Relaxed structures from a DFT study of InP (F-43m); under a constant hydrostatic tension of 2 GPa, in shear on (111) along [11-2]

They can include metastable forms, forms that only their symmetry keeps from distorting, and reference structures, such as a clean host or a free molecule. Many lattices were held, and may come from another functional.

The crystal (InP), relaxed in r2SCAN with the lattice free, under a hydrostatic tension of 2 GPa:
{"group": "F-43m", "cell": {"a": 5.968}, "sites": [["In", "4a", 0, 0, 0], ["P", "4c", 0.25, 0.25, 0.25]]}

The crystal (InP), relaxed in r2SCAN with its shear strain held at 1.4% and its other strains free, under a hydrostatic tension of 2 GPa:
{"group": "Cm", "cell": {"a": 7.277, "b": 4.229, "c": 4.246, "beta": 125.54}, "sites": [["In", "2a", 0.4997, 0.5, 0.9994], ["P", "2a", 0.2503, 0.5, 0.2506]]}

The crystal (InP), relaxed in r2SCAN with its shear strain held at 3.5% and its other strains free, under a hydrostatic tension of 2 GPa:
{"group": "Cm", "cell": {"a": 7.231, "b": 4.241, "c": 4.284, "beta": 126.01}, "sites": [["In", "2a", 0.4992, 0.5, 0.9987], ["P", "2a", 0.2508, 0.5, 0.2513]]}

The crystal (InP), relaxed in r2SCAN with its shear strain held at 7% and its other strains free, under a hydrostatic tension of 2 GPa:
{"group": "Cm", "cell": {"a": 7.157, "b": 4.264, "c": 4.347, "beta": 126.84}, "sites": [["In", "2a", 0.4985, 0.5, 0.9975], ["P", "2a", 0.2515, 0.5, 0.2525]]}

The crystal (InP), relaxed in r2SCAN with its shear strain held at 10.5% and its other strains free, under a hydrostatic tension of 2 GPa:
{"group": "Cm", "cell": {"a": 7.092, "b": 4.287, "c": 4.411, "beta": 127.79}, "sites": [["In", "2a", 0.4977, 0.5, 0.9966], ["P", "2a", 0.2523, 0.5, 0.2534]]}

The crystal (InP), relaxed in r2SCAN with its shear strain held at 14% and its other strains free, under a hydrostatic tension of 2 GPa:
{"group": "Cm", "cell": {"a": 7.032, "b": 4.311, "c": 4.474, "beta": 128.81}, "sites": [["In", "2a", 0.4969, 0.5, 0.9958], ["P", "2a", 0.2531, 0.5, 0.2542]]}

The crystal (InP), relaxed in r2SCAN with its shear strain held at 17.5% and its other strains free, under a hydrostatic tension of 2 GPa:
{"group": "Cm", "cell": {"a": 6.979, "b": 4.335, "c": 4.537, "beta": 129.89}, "sites": [["In", "2a", 0.496, 0.5, 0.995], ["P", "2a", 0.254, 0.5, 0.255]]}

The crystal (InP), relaxed in r2SCAN with its shear strain held at 21% and its other strains free, under a hydrostatic tension of 2 GPa:
{"group": "Cm", "cell": {"a": 6.931, "b": 4.358, "c": 4.6, "beta": 131.0}, "sites": [["In", "2a", 0.495, 0.5, 0.9942], ["P", "2a", 0.255, 0.5, 0.2558]]}

The crystal (InP), relaxed in r2SCAN with its shear strain held at 24.5% and its other strains free, under a hydrostatic tension of 2 GPa:
{"group": "Cm", "cell": {"a": 6.888, "b": 4.38, "c": 4.662, "beta": 132.15}, "sites": [["In", "2a", 0.4939, 0.5, 0.9933], ["P", "2a", 0.2561, 0.5, 0.2567]]}

The crystal (InP), relaxed in r2SCAN with its shear strain held at 28% and its other strains free, under a hydrostatic tension of 2 GPa:
{"group": "Cm", "cell": {"a": 6.851, "b": 4.4, "c": 4.725, "beta": 133.32}, "sites": [["In", "2a", 0.4925, 0.5, 0.9922], ["P", "2a", 0.2575, 0.5, 0.2578]]}

The crystal (InP), relaxed in r2SCAN with its shear strain held at 31.5% and its other strains free, under a hydrostatic tension of 2 GPa:
{"group": "Cm", "cell": {"a": 6.821, "b": 4.417, "c": 4.789, "beta": 134.51}, "sites": [["In", "2a", 0.491, 0.5, 0.9909], ["P", "2a", 0.259, 0.5, 0.2591]]}

The crystal (InP), relaxed in r2SCAN with its shear strain held at 35% and its other strains free, under a hydrostatic tension of 2 GPa:
{"group": "Cm", "cell": {"a": 6.782, "b": 4.429, "c": 4.748, "beta": 134.29}, "sites": [["In", "2a", 0.0002, 0, 0.0111], ["P", "2a", 0.4998, 0, 0.7389]]}

The crystal (InP), relaxed in r2SCAN with its shear strain held at 38.5% and its other strains free, under a hydrostatic tension of 2 GPa:
{"group": "Cm", "cell": {"a": 6.735, "b": 4.435, "c": 4.633, "beta": 133.05}, "sites": [["In", "2a", 0.0005, 0, 0.014], ["P", "2a", 0.4995, 0, 0.736]]}

The crystal (InP), relaxed in r2SCAN with its shear strain held at 45.5% and its other strains free, under a hydrostatic tension of 2 GPa:
{"group": "Cm", "cell": {"a": 6.654, "b": 4.429, "c": 4.413, "beta": 130.54}, "sites": [["In", "2a", 0.0012, 0, 0.0226], ["P", "2a", 0.4988, 0, 0.7274]]}

The crystal (InP), relaxed in r2SCAN with its shear strain held at 49% and its other strains free, under a hydrostatic tension of 2 GPa:
{"group": "Cm", "cell": {"a": 6.625, "b": 4.408, "c": 4.309, "beta": 129.28}, "sites": [["In", "2a", 0.0015, 0, 0.0289], ["P", "2a", 0.4985, 0, 0.7211]]}

The crystal (InP), relaxed in r2SCAN with its shear strain held at 42% and its other strains free, under a hydrostatic tension of 2 GPa:
{"group": "Cm", "cell": {"a": 6.693, "b": 4.433, "c": 4.521, "beta": 131.81}, "sites": [["In", "2a", 0.0008, 0, 0.0181], ["P", "2a", 0.4992, 0, 0.7319]]}

The crystal (InP), relaxed in PBEsol with the lattice free, under a hydrostatic tension of 2 GPa:
{"group": "F-43m", "cell": {"a": 5.942}, "sites": [["In", "4a", 0, 0, 0], ["P", "4d", 0.25, 0.25, 0.75]]}

The crystal (InP), relaxed in PBEsol with its shear strain held at 1.4% and its other strains free, under a hydrostatic tension of 2 GPa:
{"group": "Cm", "cell": {"a": 7.245, "b": 4.21, "c": 4.227, "beta": 125.54}, "sites": [["In", "2a", 0.4997, 0.5, 0.9994], ["P", "2a", 0.2503, 0.5, 0.2506]]}

The crystal (InP), relaxed in PBEsol with its shear strain held at 3.5% and its other strains free, under a hydrostatic tension of 2 GPa:
{"group": "Cm", "cell": {"a": 7.2, "b": 4.223, "c": 4.265, "beta": 126.01}, "sites": [["In", "2a", 0.4992, 0.5, 0.9986], ["P", "2a", 0.2508, 0.5, 0.2514]]}

The crystal (InP), relaxed in PBEsol with its shear strain held at 7% and its other strains free, under a hydrostatic tension of 2 GPa:
{"group": "Cm", "cell": {"a": 7.125, "b": 4.246, "c": 4.328, "beta": 126.84}, "sites": [["In", "2a", 0.4984, 0.5, 0.9974], ["P", "2a", 0.2516, 0.5, 0.2526]]}

The crystal (InP), relaxed in PBEsol with its shear strain held at 10.5% and its other strains free, under a hydrostatic tension of 2 GPa:
{"group": "Cm", "cell": {"a": 7.06, "b": 4.269, "c": 4.391, "beta": 127.79}, "sites": [["In", "2a", 0.4976, 0.5, 0.9965], ["P", "2a", 0.2524, 0.5, 0.2535]]}

The crystal (InP), relaxed in PBEsol with its shear strain held at 14% and its other strains free, under a hydrostatic tension of 2 GPa:
{"group": "Cm", "cell": {"a": 6.999, "b": 4.293, "c": 4.453, "beta": 128.8}, "sites": [["In", "2a", 0.4967, 0.5, 0.9956], ["P", "2a", 0.2533, 0.5, 0.2544]]}

The crystal (InP), relaxed in PBEsol with its shear strain held at 17.5% and its other strains free, under a hydrostatic tension of 2 GPa:
{"group": "Cm", "cell": {"a": 6.946, "b": 4.317, "c": 4.516, "beta": 129.89}, "sites": [["In", "2a", 0.4958, 0.5, 0.9948], ["P", "2a", 0.2542, 0.5, 0.2552]]}

The crystal (InP), relaxed in PBEsol with its shear strain held at 21% and its other strains free, under a hydrostatic tension of 2 GPa:
{"group": "Cm", "cell": {"a": 6.897, "b": 4.341, "c": 4.578, "beta": 131.0}, "sites": [["In", "2a", 0.4948, 0.5, 0.9939], ["P", "2a", 0.2552, 0.5, 0.2561]]}

The crystal (InP), relaxed in PBEsol with its shear strain held at 24.5% and its other strains free, under a hydrostatic tension of 2 GPa:
{"group": "Cm", "cell": {"a": 6.853, "b": 4.363, "c": 4.639, "beta": 132.16}, "sites": [["In", "2a", 0.4936, 0.5, 0.993], ["P", "2a", 0.2564, 0.5, 0.257]]}

The crystal (InP), relaxed in PBEsol with its shear strain held at 28% and its other strains free, under a hydrostatic tension of 2 GPa:
{"group": "Cm", "cell": {"a": 6.814, "b": 4.384, "c": 4.7, "beta": 133.33}, "sites": [["In", "2a", 0.4922, 0.5, 0.9918], ["P", "2a", 0.2578, 0.5, 0.2582]]}

The crystal (InP), relaxed in PBEsol with its shear strain held at 31.5% and its other strains free, under a hydrostatic tension of 2 GPa:
{"group": "Cm", "cell": {"a": 6.782, "b": 4.4, "c": 4.762, "beta": 134.53}, "sites": [["In", "2a", 0.4905, 0.5, 0.9904], ["P", "2a", 0.2595, 0.5, 0.2596]]}

The crystal (InP), relaxed in PBEsol with its shear strain held at 38.5% and its other strains free, under a hydrostatic tension of 2 GPa:
{"group": "Cm", "cell": {"a": 6.685, "b": 4.415, "c": 4.595, "beta": 133.03}, "sites": [["In", "2a", 0.0005, 0, 0.016], ["P", "2a", 0.4995, 0, 0.734]]}

The crystal (InP), relaxed in PBEsol with its shear strain held at 42% and its other strains free, under a hydrostatic tension of 2 GPa:
{"group": "Cm", "cell": {"a": 6.639, "b": 4.413, "c": 4.48, "beta": 131.78}, "sites": [["In", "2a", 0.0009, 0, 0.0205], ["P", "2a", 0.4991, 0, 0.7295]]}

The crystal (InP), relaxed in PBEsol with its shear strain held at 35% and its other strains free, under a hydrostatic tension of 2 GPa:
{"group": "Cm", "cell": {"a": 6.737, "b": 4.409, "c": 4.715, "beta": 134.26}, "sites": [["In", "2a", 0.0002, 0, 0.0124], ["P", "2a", 0.4998, 0, 0.7376]]}

The crystal (InP), relaxed in RPBE with the lattice free, under a hydrostatic tension of 2 GPa:
{"group": "F-43m", "cell": {"a": 6.099}, "sites": [["In", "4a", 0, 0, 0], ["P", "4c", 0.25, 0.25, 0.25]]}

The crystal (InP), relaxed in RPBE with its shear strain held at 1.4% and its other strains free, under a hydrostatic tension of 2 GPa:
{"group": "Cm", "cell": {"a": 7.437, "b": 4.321, "c": 4.339, "beta": 125.54}, "sites": [["In", "2a", 0.4997, 0.5, 0.9995], ["P", "2a", 0.2503, 0.5, 0.2505]]}

The crystal (InP), relaxed in RPBE with its shear strain held at 3.5% and its other strains free, under a hydrostatic tension of 2 GPa:
{"group": "Cm", "cell": {"a": 7.39, "b": 4.332, "c": 4.379, "beta": 125.99}, "sites": [["In", "2a", 0.4993, 0.5, 0.9988], ["P", "2a", 0.2507, 0.5, 0.2512]]}

The crystal (InP), relaxed in RPBE with its shear strain held at 7% and its other strains free, under a hydrostatic tension of 2 GPa:
{"group": "Cm", "cell": {"a": 7.316, "b": 4.354, "c": 4.445, "beta": 126.81}, "sites": [["In", "2a", 0.4986, 0.5, 0.9978], ["P", "2a", 0.2514, 0.5, 0.2522]]}

The crystal (InP), relaxed in RPBE with its shear strain held at 10.5% and its other strains free, under a hydrostatic tension of 2 GPa:
{"group": "Cm", "cell": {"a": 7.252, "b": 4.375, "c": 4.511, "beta": 127.75}, "sites": [["In", "2a", 0.4979, 0.5, 0.9969], ["P", "2a", 0.2521, 0.5, 0.2531]]}

The crystal (InP), relaxed in RPBE with its shear strain held at 14% and its other strains free, under a hydrostatic tension of 2 GPa:
{"group": "Cm", "cell": {"a": 7.193, "b": 4.398, "c": 4.577, "beta": 128.76}, "sites": [["In", "2a", 0.4972, 0.5, 0.9962], ["P", "2a", 0.2528, 0.5, 0.2538]]}

The crystal (InP), relaxed in RPBE with its shear strain held at 17.5% and its other strains free, under a hydrostatic tension of 2 GPa:
{"group": "Cm", "cell": {"a": 7.142, "b": 4.42, "c": 4.644, "beta": 129.82}, "sites": [["In", "2a", 0.4963, 0.5, 0.9954], ["P", "2a", 0.2537, 0.5, 0.2546]]}

The crystal (InP), relaxed in RPBE with its shear strain held at 21% and its other strains free, under a hydrostatic tension of 2 GPa:
{"group": "Cm", "cell": {"a": 7.097, "b": 4.441, "c": 4.711, "beta": 130.94}, "sites": [["In", "2a", 0.4954, 0.5, 0.9947], ["P", "2a", 0.2546, 0.5, 0.2553]]}

The crystal (InP), relaxed in RPBE with its shear strain held at 24.5% and its other strains free, under a hydrostatic tension of 2 GPa:
{"group": "Cm", "cell": {"a": 7.058, "b": 4.461, "c": 4.777, "beta": 132.09}, "sites": [["In", "2a", 0.4943, 0.5, 0.9938], ["P", "2a", 0.2557, 0.5, 0.2562]]}

The crystal (InP), relaxed in RPBE with its shear strain held at 28% and its other strains free, under a hydrostatic tension of 2 GPa:
{"group": "Cm", "cell": {"a": 7.026, "b": 4.478, "c": 4.844, "beta": 133.27}, "sites": [["In", "2a", 0.493, 0.5, 0.9927], ["P", "2a", 0.257, 0.5, 0.2573]]}

The crystal (InP), relaxed in RPBE with its shear strain held at 31.5% and its other strains free, under a hydrostatic tension of 2 GPa:
{"group": "Cm", "cell": {"a": 7.0, "b": 4.493, "c": 4.912, "beta": 134.46}, "sites": [["In", "2a", 0.4915, 0.5, 0.9914], ["P", "2a", 0.2585, 0.5, 0.2586]]}

The crystal (InP), relaxed in RPBE with its shear strain held at 35% and its other strains free, under a hydrostatic tension of 2 GPa:
{"group": "Cm", "cell": {"a": 6.962, "b": 4.505, "c": 4.879, "beta": 134.33}, "sites": [["In", "2a", 0.0001, 0, 0.0105], ["P", "2a", 0.4999, 0, 0.7395]]}

The crystal (InP), relaxed in RPBE with its shear strain held at 38.5% and its other strains free, under a hydrostatic tension of 2 GPa:
{"group": "Cm", "cell": {"a": 6.916, "b": 4.512, "c": 4.764, "beta": 133.09}, "sites": [["In", "2a", 0.0003, 0, 0.0129], ["P", "2a", 0.4997, 0, 0.7371]]}

The crystal (InP), relaxed in RPBE with its shear strain held at 45.5% and its other strains free, under a hydrostatic tension of 2 GPa:
{"group": "Cm", "cell": {"a": 6.827, "b": 4.504, "c": 4.538, "beta": 130.53}, "sites": [["In", "2a", 0.001, 0, 0.0212], ["P", "2a", 0.499, 0, 0.7288]]}

The crystal (InP), relaxed in RPBE with its shear strain held at 49% and its other strains free, under a hydrostatic tension of 2 GPa:
{"group": "Cm", "cell": {"a": 6.789, "b": 4.49, "c": 4.429, "beta": 129.21}, "sites": [["In", "2a", 0.0015, 0, 0.0268], ["P", "2a", 0.4985, 0, 0.7232]]}

The crystal (InP), relaxed in RPBE with its shear strain held at 42% and its other strains free, under a hydrostatic tension of 2 GPa:
{"group": "Cm", "cell": {"a": 6.871, "b": 4.511, "c": 4.651, "beta": 131.83}, "sites": [["In", "2a", 0.0007, 0, 0.0167], ["P", "2a", 0.4993, 0, 0.7333]]}
